Relaxed structures: C2/m HgCdO2(11-1) on P63/mmc BN(0001)

3 cells of HgCdO2(11-1) on 12 of BN(0001), with [101] along [11-20]; the film is strained by −1.8% and −4.1% in the plane and +4.5% along its normal. The learned potential PET-MAD placed the film on the substrate, for up to three pairs of terminations. DFT then relaxed up to 6 Å on each side of the interface, with the rest of the substrate held and the rest of the film rigid, and the same atoms of each slab alone.

The interface (72 B, 24 Cd, 24 Hg, 72 N and 48 O atoms), relaxed in r2SCAN+rVV10:
240
Lattice="-7.5069 0 0 2.5023 -8.6682 0 0 0 56" pbc="T T F"
N -3.737 -7.946 7.56
N -1.235 -7.946 7.56
N 1.268 -7.946 7.56
B -4.988 -7.223 7.561
B -2.486 -7.223 7.561
B 0.017 -7.223 7.561
N -4.988 -5.779 7.56
N -2.486 -5.779 7.56
N 0.016 -5.779 7.56
B -3.737 -5.056 7.561
B -1.235 -5.056 7.561
B 1.268 -5.056 7.561
N -6.239 -3.611 7.56
N -3.737 -3.611 7.56
N -1.235 -3.611 7.56
B -4.988 -2.889 7.561
B -2.486 -2.889 7.561
B 0.017 -2.889 7.561
N -4.988 -1.444 7.56
N -2.486 -1.444 7.56
N 0.017 -1.444 7.56
B -6.239 -0.722 7.561
B -3.737 -0.722 7.561
B -1.235 -0.722 7.561
B -3.763 -7.955 10.883
B -1.261 -7.955 10.883
B 1.242 -7.955 10.883
N -5.014 -7.233 10.883
N -2.512 -7.233 10.883
N -0.01 -7.233 10.883
B -5.014 -5.788 10.883
B -2.512 -5.788 10.883
B -0.01 -5.788 10.883
N -3.763 -5.066 10.883
N -1.261 -5.066 10.883
N 1.241 -5.066 10.883
B -6.265 -3.621 10.883
B -3.763 -3.621 10.883
B -1.261 -3.621 10.883
N -5.014 -2.898 10.883
N -2.512 -2.898 10.883
N -0.01 -2.898 10.883
B -5.014 -1.454 10.883
B -2.512 -1.454 10.883
B -0.01 -1.454 10.883
N -6.266 -0.732 10.883
N -3.763 -0.732 10.883
N -1.261 -0.732 10.883
N -3.753 -7.946 14.252
N -1.251 -7.946 14.252
N 1.251 -7.946 14.252
B -5.005 -7.223 14.252
B -2.502 -7.223 14.252
B 0 -7.223 14.252
N -5.005 -5.779 14.252
N -2.502 -5.779 14.252
N 0 -5.779 14.252
B -3.753 -5.056 14.252
B -1.251 -5.056 14.252
B 1.251 -5.056 14.252
N -6.256 -3.612 14.252
N -3.753 -3.612 14.252
N -1.251 -3.612 14.252
B -5.005 -2.889 14.252
B -2.502 -2.889 14.252
B 0 -2.889 14.252
N -5.005 -1.445 14.252
N -2.502 -1.445 14.252
N 0 -1.445 14.252
B -6.256 -0.722 14.252
B -3.753 -0.722 14.252
B -1.251 -0.722 14.252
B -3.753 -7.946 17.488
B -1.251 -7.946 17.488
B 1.251 -7.946 17.488
N -5.005 -7.223 17.488
N -2.502 -7.223 17.488
N 0 -7.223 17.488
B -5.005 -5.779 17.488
B -2.502 -5.779 17.488
B 0 -5.779 17.488
N -3.753 -5.056 17.488
N -1.251 -5.056 17.488
N 1.251 -5.056 17.488
B -6.256 -3.612 17.488
B -3.753 -3.612 17.488
B -1.251 -3.612 17.488
N -5.005 -2.889 17.488
N -2.502 -2.889 17.488
N 0 -2.889 17.488
B -5.005 -1.445 17.488
B -2.502 -1.445 17.488
B 0 -1.445 17.488
N -6.256 -0.722 17.488
N -3.753 -0.722 17.488
N -1.251 -0.722 17.488
N -3.754 -7.939 20.804
N -1.252 -7.941 20.798
N 1.251 -7.94 20.806
B -5.005 -7.217 20.804
B -2.502 -7.217 20.798
B 0 -7.218 20.798
N -5.003 -5.772 20.802
N -2.502 -5.772 20.793
N 0.001 -5.774 20.797
B -1.25 -5.05 20.8
B -3.753 -5.049 20.802
B 1.252 -5.05 20.806
N -6.256 -3.605 20.819
N -3.754 -3.605 20.812
N -1.25 -3.606 20.81
B -5.005 -2.882 20.819
B -2.501 -2.885 20.815
B 0 -2.882 20.82
N -5.007 -1.437 20.82
N -2.503 -1.44 20.816
N -0.001 -1.438 20.818
B -6.258 -0.715 20.817
B -3.754 -0.718 20.812
B -1.252 -0.717 20.817
B -1.242 -7.95 24.021
N -2.487 -7.229 23.992
N 0.013 -7.231 24.036
B -4.99 -5.792 24.048
B -2.489 -5.785 23.998
B 0.011 -5.786 24.032
N -3.743 -5.063 24.038
N -1.236 -5.067 24.011
B 1.263 -7.963 24.097
N -4.994 -7.235 24.097
N 1.265 -5.067 24.089
B -3.741 -3.617 24.078
N -2.491 -2.895 24.11
B -2.486 -1.448 24.104
N -3.744 -0.727 24.07
B -3.733 -7.954 24.164
B -6.253 -3.619 24.198
B -1.236 -3.625 24.181
N -4.994 -2.897 24.178
B -4.999 -1.444 24.185
N -1.254 -0.722 24.224
N 0.011 -2.923 24.379
N -6.223 -0.716 24.363
B -0.009 -1.437 24.71
O -0.09 -1.363 26.339
O -3.438 -7.146 26.761
O -1.808 -4.235 26.794
Hg -1.815 -0.602 27.055
Cd 0.19 -3.467 27.202
Cd -5.613 -0.572 27.205
Hg -5.168 -6.381 27.258
Cd -1.485 -6.344 27.307
Hg -3.54 -3.47 27.258
O -1.001 -8.534 27.768
O 0.592 -5.614 27.776
O -5.29 -2.7 27.76
O -0.176 -3.192 29.453
O -6.019 -0.338 29.452
O -1.835 -6.133 29.557
Cd -1.451 -8.283 30.1
Hg 2.291 -8.263 30.12
Cd 0.208 -5.358 30.099
Cd -5.641 -2.477 30.097
Hg -1.888 -2.475 30.115
Hg -3.548 -5.381 30.161
O 0.588 -7.518 30.776
O -5.263 -4.622 30.77
O -3.599 -1.751 30.775
O -1.982 -8.01 32.344
O -0.314 -5.12 32.344
O -6.153 -2.231 32.344
Hg -3.639 -7.192 33.031
Cd 0.115 -7.192 33.031
Cd -5.724 -4.303 33.031
Hg -1.97 -4.303 33.031
Cd -4.056 -1.413 33.031
Hg -0.302 -1.414 33.031
O -5.293 -6.373 33.717
O -3.624 -3.484 33.717
O -1.956 -0.595 33.717
O -0.294 -7.033 35.304
O -6.133 -4.144 35.304
O -4.465 -1.255 35.304
Cd -5.704 -6.216 35.991
Hg -1.951 -6.216 35.99
Cd -4.036 -3.326 35.991
Hg -0.282 -3.327 35.99
Hg -6.121 -0.437 35.99
Cd -2.368 -0.437 35.991
O 2.234 -8.286 36.677
O -3.605 -5.397 36.677
O -1.937 -2.508 36.677
O 1.393 -6.057 38.264
O -4.445 -3.168 38.264
O -2.777 -0.278 38.264
Hg -1.931 -8.129 38.951
Cd 1.822 -8.129 38.951
Cd -4.016 -5.239 38.951
Hg -0.263 -5.24 38.951
Hg -6.102 -2.35 38.951
Cd -2.348 -2.35 38.951
O -3.585 -7.31 39.637
O -1.917 -4.421 39.637
O -0.249 -1.531 39.637
O 1.413 -7.97 41.224
O -4.426 -5.081 41.224
O -2.758 -2.192 41.224
Cd -3.997 -7.153 41.911
Hg -0.243 -7.153 41.911
Hg -6.082 -4.264 41.911
Cd -2.328 -4.263 41.911
Hg -4.414 -1.374 41.911
Cd -0.66 -1.374 41.911
O -1.897 -6.334 42.597
O -0.229 -3.445 42.597
O -6.068 -0.555 42.597
O -4.431 -6.834 44.172
O -2.763 -3.945 44.172
O -1.095 -1.056 44.172
Hg 1.369 -6.097 44.795
Hg -4.47 -3.208 44.795
Hg -2.802 -0.319 44.795
Cd -2.398 -6.091 44.859
Cd -0.73 -3.201 44.859
Cd -6.568 -0.312 44.859
O -2.001 -8.251 45.427
O -0.333 -5.362 45.427
O -6.172 -2.472 45.427
O -2.758 -5.877 47.2
O -1.09 -2.988 47.2
O -6.929 -0.099 47.2
Cd -2.305 -8.048 47.676
Cd -0.637 -5.159 47.676
Cd -6.476 -2.269 47.676
Hg 1.348 -8.005 47.786
Hg -4.49 -5.115 47.786
Hg -2.822 -2.226 47.786
O -0.363 -7.231 48.345
O -6.202 -4.342 48.345
O -4.533 -1.452 48.345

The strained slab of C2/m HgCdO2(11-1) alone (24 Cd, 24 Hg and 48 O atoms), relaxed in r2SCAN+rVV10:
96
Lattice="-7.5069 0 0 2.5023 -8.6682 0 0 0 35.84" pbc="T T F"
O -3.438 -7.14 7.034
O -1.77 -4.251 7.034
O -0.101 -1.361 7.034
Hg -5.149 -6.372 7.613
Hg -3.481 -3.483 7.613
Hg -1.813 -0.593 7.613
Cd -1.5 -6.324 7.714
Cd 0.168 -3.434 7.714
Cd -5.67 -0.545 7.714
O -1.049 -8.494 8.189
O 0.62 -5.605 8.189
O -5.219 -2.716 8.189
O -1.809 -6.118 9.96
O -0.141 -3.229 9.96
O -5.979 -0.339 9.96
Cd -1.419 -8.275 10.537
Cd 0.25 -5.386 10.537
Cd -5.589 -2.497 10.537
Hg 2.322 -8.27 10.595
Hg -3.516 -5.381 10.595
Hg -1.848 -2.491 10.595
O 0.611 -7.529 11.22
O -5.228 -4.64 11.22
O -3.56 -1.75 11.22
O -1.924 -8.028 12.793
O -0.256 -5.139 12.793
O -6.095 -2.249 12.793
Hg -3.581 -7.211 13.48
Cd 0.173 -7.211 13.48
Cd -5.666 -4.321 13.48
Hg -1.912 -4.322 13.48
Cd -3.998 -1.432 13.48
Hg -0.244 -1.432 13.48
O -5.234 -6.392 14.166
O -3.566 -3.502 14.166
O -1.898 -0.613 14.166
O -0.236 -7.052 15.753
O -6.075 -4.163 15.753
O -4.407 -1.273 15.753
Cd -5.646 -6.234 16.44
Hg -1.893 -6.235 16.44
Cd -3.978 -3.345 16.44
Hg -0.224 -3.345 16.44
Hg -6.063 -0.456 16.44
Cd -2.31 -0.456 16.44
O 2.292 -8.305 17.126
O -3.547 -5.416 17.126
O -1.879 -2.526 17.126
O 1.451 -6.076 18.714
O -4.387 -3.186 18.714
O -2.719 -0.297 18.714
Hg -1.873 -8.148 19.4
Cd 1.88 -8.148 19.401
Cd -3.958 -5.258 19.401
Hg -0.205 -5.258 19.4
Hg -6.043 -2.369 19.4
Cd -2.29 -2.369 19.401
O -3.527 -7.329 20.086
O -1.859 -4.439 20.086
O -0.191 -1.55 20.086
O 1.471 -7.989 21.674
O -4.368 -5.099 21.674
O -2.699 -2.21 21.674
Cd -3.939 -7.171 22.36
Hg -0.185 -7.172 22.36
Hg -6.024 -4.282 22.36
Cd -2.27 -4.282 22.36
Hg -4.356 -1.393 22.36
Cd -0.602 -1.393 22.36
O -1.839 -6.353 23.046
O -0.171 -3.463 23.046
O -6.01 -0.574 23.046
O -4.373 -6.853 24.621
O -2.704 -3.964 24.621
O -1.036 -1.074 24.621
Hg 1.427 -6.116 25.244
Hg -4.412 -3.227 25.244
Hg -2.743 -0.337 25.244
Cd -2.34 -6.109 25.308
Cd -0.671 -3.22 25.308
Cd -6.51 -0.331 25.308
O -1.943 -8.27 25.876
O -0.275 -5.38 25.876
O -6.114 -2.491 25.876
O -2.7 -5.896 27.65
O -1.032 -3.006 27.65
O -6.871 -0.117 27.65
Cd -2.247 -8.066 28.125
Cd -0.579 -5.177 28.125
Cd -6.418 -2.288 28.125
Hg 1.407 -8.024 28.235
Hg -4.432 -5.134 28.235
Hg -2.764 -2.245 28.235
O -0.305 -7.25 28.794
O -6.143 -4.36 28.794
O -4.475 -1.471 28.794
